Relaxed structures from a DFT study of these cases:
- an O vacancy with added H near the interface of amorphous HfO2 on amorphous InGaZnO4
- an O vacancy near the interface of amorphous HfO2 on amorphous InGaZnO4

They can include metastable forms and reference structures, such as a clean host or a free molecule. Learned potentials proposed many of the starting structures, and made any amorphous part.

A periodic cell (Ga20HHf40In20O159Zn20, charge +1), relaxed in r2SCAN:
260
Lattice="11 0 0 0 11 0 0 0 26.3517" pbc="T T T"
O 7.871 1.048 0.066
O 6.055 8.398 0.098
In 1.73 9.319 0.226
O 4.376 5.705 0.443
O 5.19 0.087 0.466
Ga 0.868 4.347 0.712
O 3.444 8.276 0.675
In 9.537 2.16 0.898
O 10.375 5.595 0.877
Zn 5.261 2.019 1.007
O 0.224 7.966 1.122
O 7.625 9.777 1.538
Zn 7.003 7.514 1.574
O 7.193 5.434 1.689
In 4.859 9.577 1.828
O 0.769 10.3 1.85
In 1.901 1.055 1.908
In 9.709 9.586 1.852
O 0.766 2.853 1.979
O 1.853 5.382 1.973
Zn 7.288 0.597 2.091
O 3.679 2.168 2.195
Ga 9.007 5.513 2.238
In 3.646 6.625 2.198
O 8.804 7.463 2.297
O 6.63 2.419 2.397
Ga 0.67 6.785 2.478
O 9.284 0.832 2.625
O 9.231 3.659 2.643
O 5.385 7.752 2.763
O 3.223 10.465 2.832
Zn 2.964 3.797 2.859
Zn 6.208 4.218 2.891
O 2.003 7.833 3.152
O 5.859 10.86 3.417
O 4.531 4.912 3.46
O 10.476 5.935 3.634
Ga 1.641 9.633 3.569
Zn 4.255 0.961 3.717
In 0.122 3.852 3.783
Zn 8.158 2.477 3.883
O 10.362 9.304 3.92
O 1.242 0.651 4.09
O 7.714 5.976 4.531
In 9.15 7.62 4.497
In 10.211 0.386 4.582
O 2.021 4.016 4.554
In 5.849 7.17 4.708
Ga 6.847 10.383 4.861
O 3.741 6.889 4.963
O 7.314 8.656 5.001
O 6.794 3.289 5.088
O 8.186 0.69 5.212
O 10.18 2.639 5.165
O 3.777 1.744 5.406
O 2.115 9.489 5.432
In 3.672 4.858 5.495
Ga 7.303 4.834 5.93
In 2.049 0.65 6.08
Zn 5.456 2.188 6.098
Ga 3.064 8.083 6.135
O 5.692 5.668 6.333
O 6.023 0.115 6.363
O 9.955 7.553 6.443
O 10.985 10.762 6.492
Zn 0.431 8.839 6.724
O 4.777 8.572 6.781
Ga 10.628 3.058 6.904
Ga 7.767 0.989 7.072
O 0.144 4.774 7.269
O 8.382 4.924 7.427
O 1.854 7.5 7.378
O 3.283 4.546 7.491
Ga 9.843 6.085 7.487
Ga 4.91 10.236 7.543
O 0.987 1.939 7.589
Zn 5.627 7.065 7.691
O 3.179 10.833 7.747
O 6.505 2.247 7.753
O 9.216 2.16 7.757
Zn 1.751 5.675 8.013
O 8.508 10.592 8.026
In 10.435 0.406 8.449
O 7.176 7.381 8.803
O 0.709 9.602 8.843
In 7.866 3.421 8.997
Zn 2 2.374 9.106
Ga 4.224 4.583 9.112
O 5.759 10.557 9.131
O 4.579 6.531 9.214
O 10.457 6.64 9.202
In 7.642 9.274 9.291
Ga 2.466 10.103 9.304
Zn 5.533 1.588 9.447
O 3.86 2.759 9.52
O 6.072 4.425 9.707
O 2.494 5.511 9.973
Ga 0.066 8.283 9.968
O 3.777 9.085 10.118
O 2.09 0.581 10.303
O 9.373 3.938 10.344
O 7.296 1.961 10.435
O 10.052 0.843 10.458
In 6.405 6.334 10.464
Ga 3.316 7.255 10.471
O 9.427 8.868 10.533
Ga 9.77 5.687 10.63
O 1.254 2.969 10.882
O 1.545 7.899 11.025
Ga 5.091 10.16 11.148
O 6.941 9.652 11.278
In 8.288 0.383 11.445
O 5.017 1.036 11.383
Ga 1.813 4.646 11.482
O 8.259 6.318 11.461
Zn 0.603 0.381 11.558
In 3.2 1.972 11.577
O 0.13 5.349 11.833
O 4.733 6.768 11.837
Zn 6.365 2.622 12.039
In 10.326 3.188 12.09
O 3.461 4.029 12.102
In 8.749 8.263 12.479
O 0.437 9.851 12.637
O 4.49 9.588 12.814
Ga 4.556 5.228 12.855
Ga 1.155 8.208 12.935
H 8.877 10.113 12.91
O 7.393 1.307 13.094
O 10.687 1.453 13.13
O 6.162 4.266 13.055
O 2.591 1.008 13.313
O 2.102 6.577 13.4
O 10.481 7.403 13.361
O 1.121 3.781 13.545
Zn 7.81 5.545 13.516
Zn 5.58 8.228 13.507
O 7.248 7.434 13.602
O 9.465 4.433 13.787
Zn 10.259 10.611 13.957
Hf 0.25 5.609 14.083
Zn 3.271 10.3 14.106
Hf 1.326 2.023 14.482
O 4.322 5.502 14.676
O 1.92 8.762 14.698
Hf 7.172 0.985 14.996
O 5.452 2.244 15.237
Hf 3.003 7.082 15.278
O 4.75 8.142 15.317
O 8.811 10.839 15.336
O 0.534 0.215 15.466
Hf 5.654 4.222 15.456
O 7.384 5.082 15.471
O 1.653 5.598 15.807
O 10.196 5.948 15.82
O 8.296 2.36 15.861
O 2.73 2.528 15.894
O 10.963 2.714 15.928
O 5.856 10.746 15.866
O 3.165 10.696 16.02
Hf 9.171 4.232 16.142
Hf 9.896 1.079 16.564
Hf 4.33 1.194 16.636
Hf 1.301 9.699 16.708
O 7.489 7.948 16.949
Hf 5.806 8.938 16.858
O 2.371 7.825 17.134
O 10.759 8.216 17.098
O 5.424 4.354 17.382
Hf 0.554 6.374 17.405
Hf 1.693 3.326 17.512
O 10.839 4.319 17.634
O 10.449 10.571 17.806
O 8.282 4.645 17.897
O 5.793 1.465 18.047
O 5.039 7.37 17.966
Hf 6.731 6.092 18.245
Hf 9.023 8.723 18.151
O 9.293 1.931 18.308
O 3.417 2.283 18.3
O 2.211 10.279 18.351
O 2.066 5.135 18.544
O 5.032 9.91 18.549
O 7.897 10.36 18.508
O 0.969 1.981 18.715
Hf 3.489 8.489 19.057
Hf 5.192 3.206 19.182
Hf 9.783 3.737 19.288
O 10.556 6.15 19.292
O 8.092 7.198 19.26
Hf 6.275 0.234 19.75
Hf 9.663 0.382 19.657
Hf 2.507 0.827 19.741
O 1.628 7.779 19.711
O 5.811 5.288 19.77
O 9.962 9.007 19.96
O 6.811 2.5 20.178
O 4.525 1.258 20.387
Hf 1.346 5.769 20.364
O 8.577 4.754 20.492
O 0.504 0.171 20.636
O 2.955 9.92 20.635
O 0.357 4.046 20.711
O 4.228 7.59 20.686
O 9.658 2.183 20.767
O 4.133 3.814 20.804
O 8.079 0.139 20.895
Hf 9.24 6.636 20.934
Hf 0.756 9.121 21.078
O 2.238 2.013 21.411
O 5.963 9.906 21.451
Hf 4.645 5.705 21.622
Hf 7.523 3.535 21.762
O 0.129 7.018 21.753
Hf 0.342 2.25 21.888
O 7.92 7.809 21.88
O 2.512 5.905 21.981
Hf 4.107 2.325 22.337
O 6.494 5.191 22.307
Hf 4.162 9.213 22.277
Hf 7.882 9.763 22.396
O 2.065 8.666 22.618
O 10.07 9.551 22.565
O 4.007 0.216 22.846
O 8.935 5.584 22.84
O 6.146 2.416 22.884
O 5.077 7.376 23.104
O 4.136 4.285 23.223
O 8.706 2.875 23.272
O 0.587 0.818 23.453
O 0.397 3.406 23.526
Hf 1.519 6.937 23.458
Hf 7.238 6.712 23.57
O 8.503 0.103 24.01
O 7.242 8.755 24.115
O 3.257 2.115 24.306
Hf 9.679 4.412 24.364
Hf 10.385 10.414 24.38
O 3.949 9.26 24.517
O 6.111 0.299 24.563
Hf 7.3 1.984 24.589
O 0.077 6.014 24.602
O 2.943 6.33 24.708
Hf 4.116 0.237 24.876
O 5.884 5.83 24.896
O 0.597 8.622 24.889
Hf 1.193 2.055 25.006
Hf 3.996 4.34 25.191
O 8.487 6.339 25.246
Hf 4.574 7.411 25.325
O 8.23 3.597 25.627
O 5.568 3.058 25.737
Hf 7.259 10.02 25.792
O 10.787 0.794 25.924
O 10.738 3.332 25.926
Hf 10.149 7.273 25.877
O 9.29 9.248 25.913
O 2.252 3.686 26.01
O 2.376 0.389 26.113
Zn 6.846 4.823 26.25

A periodic cell (Ga20HHf40In20O159Zn20, charge +2, net moment 1 μB), relaxed in r2SCAN:
260
Lattice="11 0 0 0 11 0 0 0 26.3517" pbc="T T T"
O 7.902 1.026 0.057
O 6.072 8.398 0.081
In 1.726 9.328 0.224
O 4.372 5.708 0.442
O 5.18 0.107 0.503
Ga 0.882 4.348 0.723
O 3.446 8.285 0.679
In 9.556 2.16 0.894
O 10.39 5.604 0.86
Zn 5.251 2.038 1.018
O 0.224 7.972 1.12
O 7.633 9.775 1.533
Zn 6.997 7.526 1.585
O 7.198 5.452 1.661
In 4.856 9.589 1.849
In 1.916 1.065 1.922
In 9.716 9.589 1.861
O 0.779 10.306 1.862
O 0.759 2.851 1.981
O 1.842 5.373 2.02
Zn 7.284 0.604 2.079
O 3.68 2.199 2.224
Ga 9.014 5.527 2.212
In 3.632 6.626 2.186
O 8.8 7.47 2.309
O 6.628 2.444 2.399
Ga 0.667 6.805 2.494
O 9.277 0.854 2.624
O 9.236 3.681 2.625
Zn 6.174 4.254 2.834
O 5.362 7.757 2.769
Zn 2.996 3.816 2.947
O 3.238 10.483 2.866
O 2.013 7.842 3.164
O 5.877 10.88 3.434
O 4.544 4.959 3.514
O 10.465 5.952 3.638
Ga 1.655 9.644 3.586
Zn 4.282 0.989 3.732
In 0.132 3.884 3.766
Zn 8.155 2.502 3.852
O 10.342 9.322 3.936
O 1.256 0.665 4.086
O 7.647 5.996 4.527
In 9.113 7.635 4.506
In 10.22 0.42 4.571
O 2.017 4.019 4.626
In 5.786 7.149 4.716
Ga 6.854 10.389 4.885
O 7.264 8.646 5.014
O 6.845 3.239 5.139
O 3.698 6.867 5.074
O 8.203 0.686 5.22
O 10.202 2.679 5.155
O 3.795 1.804 5.417
O 2.09 9.495 5.464
In 3.632 4.843 5.628
Ga 7.274 4.834 5.903
In 2.056 0.701 6.071
Zn 5.484 2.185 6.122
Ga 3.044 8.108 6.211
O 6.048 0.141 6.4
O 5.633 5.582 6.387
O 9.952 7.596 6.444
O 0.003 10.857 6.493
Zn 0.4 8.904 6.707
O 4.771 8.594 6.817
Ga 10.664 3.136 6.878
Ga 7.818 1.047 7.062
O 0.138 4.848 7.326
O 8.368 4.979 7.38
Ga 9.811 6.154 7.525
O 1.838 7.551 7.467
O 1.051 2.044 7.577
Ga 4.923 10.26 7.563
O 9.241 2.247 7.728
O 3.203 4.484 7.7
Zn 5.678 7.074 7.671
O 3.205 10.903 7.733
O 6.521 2.269 7.809
Zn 1.716 5.759 8.148
O 8.546 10.71 8.089
In 10.492 0.53 8.45
O 7.285 7.412 8.653
Zn 2.226 2.82 8.837
O 0.658 9.659 8.801
In 7.858 3.527 8.904
O 4.637 6.565 9.239
Ga 2.411 10.159 9.236
O 5.771 10.582 9.177
Ga 4.301 4.679 9.299
O 10.438 6.673 9.257
In 7.662 9.325 9.265
Zn 5.624 1.587 9.532
O 4.029 2.808 9.617
Ga 0.022 8.343 9.925
O 3.695 9.028 9.942
O 6.18 4.573 10.003
O 2.534 5.605 10.116
O 9.305 4.019 10.272
O 2.091 0.515 10.374
O 10.223 1.072 10.443
O 7.32 2.129 10.537
In 6.428 6.698 10.508
Ga 3.298 7.288 10.53
O 9.391 8.987 10.479
O 1.469 3.189 10.72
Ga 9.709 5.733 10.708
O 1.47 8.007 11.05
Ga 5.014 9.924 10.987
O 6.589 8.872 11.088
O 4.905 0.835 11.372
In 3.115 2.004 11.535
O 8.248 6.437 11.52
Zn 0.645 0.204 11.639
In 10.587 3.001 11.613
In 8.453 0.709 11.669
Zn 6.741 3.501 11.715
Ga 1.888 4.853 11.741
O 0.021 5.199 11.866
O 4.671 6.787 11.921
H 5.628 0.959 12.106
O 3.507 3.981 12.23
In 8.756 8.363 12.396
O 10.951 9.694 12.587
O 4.362 9.555 12.688
Ga 0.998 8.103 12.893
O 6.784 1.076 12.989
O 10.157 1.459 12.993
Ga 4.566 5.245 12.959
O 2.064 0.974 13.101
O 6.269 4.49 13.226
O 2.03 6.323 13.187
O 10.383 7.289 13.369
Zn 5.552 8.298 13.439
O 0.875 3.637 13.589
O 7.338 7.789 13.766
Zn 3.055 10.33 13.787
Zn 9.928 10.596 13.909
O 9.212 4.601 14.015
Zn 7.769 5.926 13.974
Hf 0.05 5.506 14.114
O 1.936 8.637 14.428
Hf 0.922 1.918 14.575
O 4.294 5.389 14.777
Hf 6.751 1.018 14.932
O 8.467 10.951 15.142
Hf 3.006 7.022 15.162
O 4.758 8.068 15.243
O 4.944 2.13 15.299
O 0.253 10.972 15.321
Hf 5.727 4.045 15.503
O 7.459 2.771 15.559
O 2.937 10.761 15.628
O 10.231 2.38 15.708
O 1.574 5.655 15.694
O 7.204 5.375 15.868
O 10.099 5.883 15.967
O 5.644 10.681 15.975
O 2.184 2.344 16.071
Hf 9.039 4.093 16.109
Hf 9.703 0.615 16.652
Hf 1.452 9.764 16.654
Hf 4.087 0.985 16.763
Hf 5.866 8.793 16.791
O 7.546 7.845 16.961
O 2.428 7.886 17.011
O 10.822 8.252 17.021
Hf 0.567 6.361 17.327
O 5.361 4.226 17.406
O 10.89 4.126 17.539
Hf 1.767 3.342 17.769
O 0.111 10.79 17.849
O 5.044 7.269 17.879
O 8.295 4.411 17.975
O 8.577 10.299 17.96
O 5.723 1.324 18.091
Hf 6.771 5.932 18.07
O 2.791 10.539 18.09
O 9.284 1.78 18.249
Hf 9.152 8.4 18.161
O 3.432 2.279 18.384
O 2.083 5.238 18.524
O 5.365 9.694 18.647
Hf 3.644 8.426 19.048
O 0.962 2.121 19.052
Hf 5.247 3.163 19.197
Hf 9.816 3.532 19.218
O 10.547 6.262 19.168
O 8.061 7.025 19.268
Hf 9.837 0.242 19.609
O 5.859 5.184 19.709
O 1.715 7.825 19.653
Hf 6.191 0.22 19.81
Hf 2.542 0.8 19.819
O 10.072 9.05 19.868
O 6.843 2.411 20.21
Hf 1.321 5.829 20.338
O 4.537 1.213 20.472
O 8.683 4.598 20.493
O 0.659 0.087 20.644
O 3.036 9.88 20.575
O 8.091 10.874 20.594
O 9.721 2.015 20.747
O 0.322 4.119 20.704
O 4.314 7.541 20.668
O 4.172 3.773 20.813
Hf 9.221 6.493 20.922
Hf 0.816 9.075 21.077
O 2.288 2.025 21.481
Hf 4.675 5.656 21.574
O 5.978 9.932 21.562
O 0.127 7.016 21.693
Hf 7.524 3.524 21.76
O 7.979 7.776 21.85
Hf 0.384 2.296 21.862
O 2.522 5.897 21.931
O 6.515 5.199 22.277
Hf 4.188 9.202 22.321
Hf 7.929 9.728 22.344
Hf 4.129 2.325 22.389
O 10.11 9.568 22.512
O 2.109 8.628 22.607
O 8.929 5.553 22.833
O 3.981 0.201 22.886
O 6.168 2.397 22.907
O 5.1 7.387 23.117
O 8.732 2.868 23.249
O 4.156 4.29 23.222
O 0.594 0.848 23.433
Hf 1.547 6.898 23.447
O 0.42 3.43 23.516
Hf 7.246 6.716 23.569
O 8.518 0.11 23.945
O 7.304 8.749 24.084
Hf 10.403 10.428 24.345
O 3.298 2.131 24.351
Hf 9.697 4.401 24.358
O 3.959 9.252 24.536
O 6.124 0.287 24.595
Hf 7.338 1.958 24.583
O 0.083 6.02 24.573
O 2.955 6.319 24.695
Hf 4.13 0.231 24.911
O 5.899 5.824 24.893
O 0.613 8.628 24.868
Hf 1.206 2.061 25.001
Hf 4.013 4.329 25.196
O 8.506 6.339 25.232
Hf 4.584 7.403 25.334
O 8.254 3.576 25.616
O 5.589 3.07 25.756
Hf 7.288 10 25.782
O 10.799 0.791 25.897
O 10.757 3.33 25.922
Hf 10.166 7.282 25.857
O 9.311 9.258 25.893
O 2.259 3.7 26.013
O 2.381 0.396 26.126
Zn 6.871 4.804 26.231

A periodic cell (Ga20HHf40In20O159Zn20, charge +3), relaxed in r2SCAN:
260
Lattice="11 0 0 0 11 0 0 0 26.3517" pbc="T T T"
O 7.89 1.009 0.06
O 6.084 8.378 0.064
In 1.722 9.303 0.239
O 5.168 0.095 0.512
O 4.404 5.692 0.473
Ga 0.881 4.337 0.724
O 3.455 8.274 0.697
In 9.546 2.158 0.89
O 10.378 5.596 0.902
Zn 5.239 2.019 1.018
O 0.219 7.968 1.119
O 7.636 9.764 1.525
O 7.225 5.495 1.649
Zn 7.03 7.586 1.602
In 1.912 1.067 1.922
In 4.838 9.596 1.868
In 9.72 9.594 1.869
O 0.774 10.308 1.868
O 0.747 2.853 1.99
O 1.851 5.376 2.001
Zn 7.277 0.602 2.065
O 3.674 2.205 2.223
In 3.635 6.639 2.212
Ga 9.013 5.544 2.289
O 8.828 7.497 2.337
O 6.594 2.457 2.42
Ga 0.669 6.794 2.484
O 9.256 0.865 2.631
O 9.224 3.687 2.665
Zn 6.121 4.291 2.685
O 5.385 7.772 2.764
Zn 2.976 3.818 2.942
O 3.227 10.495 2.886
O 2.002 7.847 3.161
O 5.892 10.892 3.443
O 4.543 4.964 3.489
Ga 1.627 9.647 3.589
Zn 4.293 1.004 3.73
O 10.486 5.964 3.666
Zn 8.089 2.548 3.845
In 0.137 3.884 3.777
O 10.376 9.361 3.953
O 1.243 0.723 4.082
O 7.717 6.025 4.507
In 9.161 7.672 4.532
In 10.218 0.474 4.571
O 2.026 4.071 4.63
In 5.842 7.202 4.706
Ga 6.871 10.431 4.904
O 3.737 6.932 5.031
O 7.307 8.691 5.032
O 10.265 2.74 5.237
O 6.904 3.245 5.244
O 8.225 0.717 5.266
O 3.809 1.825 5.41
O 2.084 9.537 5.452
In 3.678 4.904 5.574
Ga 7.326 4.888 5.896
In 2.051 0.775 6.05
Zn 5.463 2.249 6.158
Ga 3.06 8.156 6.175
O 5.693 5.676 6.338
O 6.058 0.191 6.414
O 9.962 7.663 6.488
O 0.016 10.879 6.494
Zn 0.435 8.937 6.721
O 4.772 8.655 6.807
Ga 10.702 3.256 6.942
Ga 7.79 1.125 7.085
O 8.364 5.081 7.424
O 1.863 7.628 7.468
Ga 4.889 10.325 7.546
O 1.066 2.113 7.613
O 3.293 4.618 7.615
O 0.082 4.948 7.568
Ga 9.768 6.297 7.647
O 9.239 2.347 7.749
Zn 5.651 7.12 7.656
O 3.155 10.927 7.711
O 6.486 2.315 7.856
Zn 1.784 5.797 8.08
O 8.505 10.854 8.238
In 10.501 0.612 8.38
O 7.26 7.496 8.656
In 7.858 3.591 8.878
O 0.593 9.757 8.922
Zn 2.131 2.511 9.137
Ga 4.271 4.712 9.24
O 4.598 6.627 9.228
Ga 2.386 10.212 9.235
O 5.71 10.622 9.174
In 7.528 9.405 9.272
O 10.19 6.961 9.408
Zn 5.603 1.644 9.604
O 3.998 2.889 9.669
O 6.19 4.652 9.949
O 3.632 9.09 9.988
O 2.51 5.636 10.106
Ga 10.884 8.585 10.148
O 2.228 0.684 10.306
O 10.408 1.215 10.361
O 7.353 2.146 10.52
In 6.358 6.776 10.483
Ga 3.235 7.336 10.495
O 9.057 4.106 10.555
O 9.206 9.415 10.739
Ga 9.652 5.831 10.787
O 1.45 3.192 10.912
Ga 4.925 10.022 11.048
O 1.403 8.024 11.072
O 6.493 8.921 11.129
In 8.65 0.719 11.346
O 4.998 0.884 11.417
Zn 0.803 0.389 11.615
Zn 7.057 3.753 11.593
O 8.16 6.538 11.55
In 3.294 2.075 11.689
Ga 1.882 4.913 11.731
In 10.548 3.124 11.796
O 0.015 5.305 11.876
O 4.631 6.856 11.915
H 6.12 0.739 12.171
O 3.469 4.067 12.321
In 8.602 8.359 12.503
O 0.126 9.828 12.511
O 7.032 0.475 12.721
O 4.234 9.613 12.732
O 9.965 1.437 12.903
Ga 4.62 5.305 12.916
Ga 1.039 8.195 12.934
O 2.091 1.053 13.152
O 6.311 4.52 13.157
O 1.989 6.412 13.223
O 10.352 7.443 13.384
Zn 5.439 8.338 13.426
O 0.742 3.683 13.649
O 7.214 7.803 13.866
Zn 10.126 10.648 13.883
O 9.166 4.687 13.991
Zn 3.08 10.407 13.985
Hf 0.03 5.612 14.133
Zn 7.677 5.945 14.066
O 1.928 8.7 14.537
Hf 6.897 0.902 14.703
Hf 1.019 1.99 14.671
O 4.349 5.426 14.742
O 5.069 1.992 14.775
O 8.6 10.858 15.051
Hf 3.019 7.015 15.176
O 0.364 0.051 15.344
Hf 5.684 3.91 15.335
O 4.71 8.163 15.26
O 7.492 2.676 15.428
O 10.242 2.361 15.665
O 1.554 5.67 15.664
O 7.086 5.261 15.928
O 5.821 10.753 15.897
O 3.039 10.86 15.852
O 2.318 2.507 16.023
O 10.086 5.863 15.979
Hf 9.071 4.036 16.058
Hf 9.714 0.611 16.636
Hf 4.333 1.253 16.602
Hf 1.479 9.703 16.704
Hf 5.889 8.835 16.78
O 7.598 7.905 16.889
O 4.848 3.448 17.023
O 2.449 7.765 17.045
O 10.866 8.195 17.045
Hf 0.606 6.291 17.36
O 0.014 4.072 17.473
Hf 1.871 3.302 17.837
O 5.129 7.246 17.819
O 0.064 10.749 17.827
O 8.434 4.431 17.903
O 8.541 10.339 17.945
Hf 6.949 5.997 17.968
O 5.778 1.23 18.077
Hf 9.188 8.468 18.126
O 9.32 1.799 18.217
O 2.591 10.158 18.295
O 3.363 1.97 18.396
O 2.143 5.183 18.574
O 5.335 9.652 18.63
Hf 3.629 8.329 19.016
O 0.932 2.111 19.077
Hf 5.228 3.018 19.142
Hf 9.914 3.543 19.195
O 5.926 4.887 19.168
O 10.58 6.085 19.197
O 8.144 7.046 19.218
Hf 9.84 0.256 19.601
O 1.693 7.738 19.681
Hf 6.202 0.136 19.829
Hf 2.554 0.655 19.827
O 10.088 9.037 19.845
O 6.833 2.311 20.196
Hf 1.346 5.783 20.389
O 4.552 1.142 20.478
O 8.679 4.548 20.452
O 4.272 7.362 20.639
O 3.075 9.781 20.649
O 8.112 10.826 20.599
O 0.647 0.047 20.661
O 9.716 2.005 20.739
O 4.259 3.774 20.805
O 0.349 4.07 20.755
Hf 9.236 6.431 20.916
Hf 0.81 9.019 21.086
O 2.314 1.969 21.449
O 5.985 9.853 21.552
Hf 7.513 3.459 21.707
Hf 4.555 5.627 21.742
O 0.107 6.98 21.704
Hf 0.406 2.225 21.837
O 7.987 7.726 21.82
O 2.455 5.823 22.047
O 6.496 5.192 22.114
Hf 4.179 9.179 22.345
Hf 7.952 9.676 22.342
Hf 4.126 2.275 22.385
O 10.112 9.512 22.52
O 2.093 8.587 22.633
O 8.906 5.505 22.824
O 4.006 0.162 22.891
O 6.148 2.382 22.898
O 5.066 7.33 23.13
O 8.684 2.831 23.245
O 4.123 4.239 23.275
O 0.606 0.793 23.434
O 0.398 3.359 23.509
Hf 7.23 6.674 23.52
Hf 1.511 6.892 23.524
O 8.512 0.048 23.954
O 7.292 8.69 24.061
O 3.272 2.066 24.337
Hf 9.697 4.333 24.329
Hf 10.402 10.392 24.348
O 6.119 0.254 24.595
Hf 7.291 1.952 24.597
O 0.042 5.974 24.597
O 3.95 9.221 24.552
O 2.938 6.31 24.749
Hf 4.124 0.203 24.927
O 5.88 5.764 24.857
O 0.602 8.575 24.885
Hf 1.202 2.027 24.998
O 8.464 6.309 25.228
Hf 4.036 4.299 25.256
Hf 4.589 7.38 25.357
O 8.262 3.546 25.627
O 5.582 3 25.732
Hf 7.299 9.973 25.763
O 10.784 0.771 25.895
O 10.763 3.322 25.924
Hf 10.134 7.243 25.881
O 9.304 9.22 25.891
O 2.271 3.659 26.034
O 2.372 0.363 26.139
Zn 7.007 4.92 26.183
